Relaxed surfaces of ScSiTe3 (R-3)

Miller indices refer to the conventional cell with roughly a = 7.1 Å, c = 22.5 Å. A slab's termination, or an adsorbate's site, needn't be the most stable one. Unless it was free, the lattice is the bulk crystal's, which may come from another functional.

A (0001) slab (4 Sc, 4 Si and 12 Te atoms), relaxed in r2SCAN:
20
Lattice="7.062 0 0 -3.531 6.1159 0 0 0 26.0371" pbc="T T F"
Te 2.415 0.002 7.45
Te 5.853 2.091 7.45
Te 2.325 4.023 7.45
Si 0 0 8.159
Sc 3.531 2.039 9.306
Sc 0 4.077 9.3
Si 0 0 10.446
Te 1.206 2.093 11.154
Te -2.322 4.025 11.154
Te 1.115 6.114 11.154
Te 2.322 0.052 14.883
Te 5.856 1.984 14.883
Te 2.416 4.079 14.883
Si 0 4.077 15.591
Sc 0 0 16.737
Sc 3.531 2.039 16.731
Si 0 4.077 17.878
Te 4.737 0.054 18.587
Te 1.209 1.986 18.587
Te 4.647 4.076 18.587
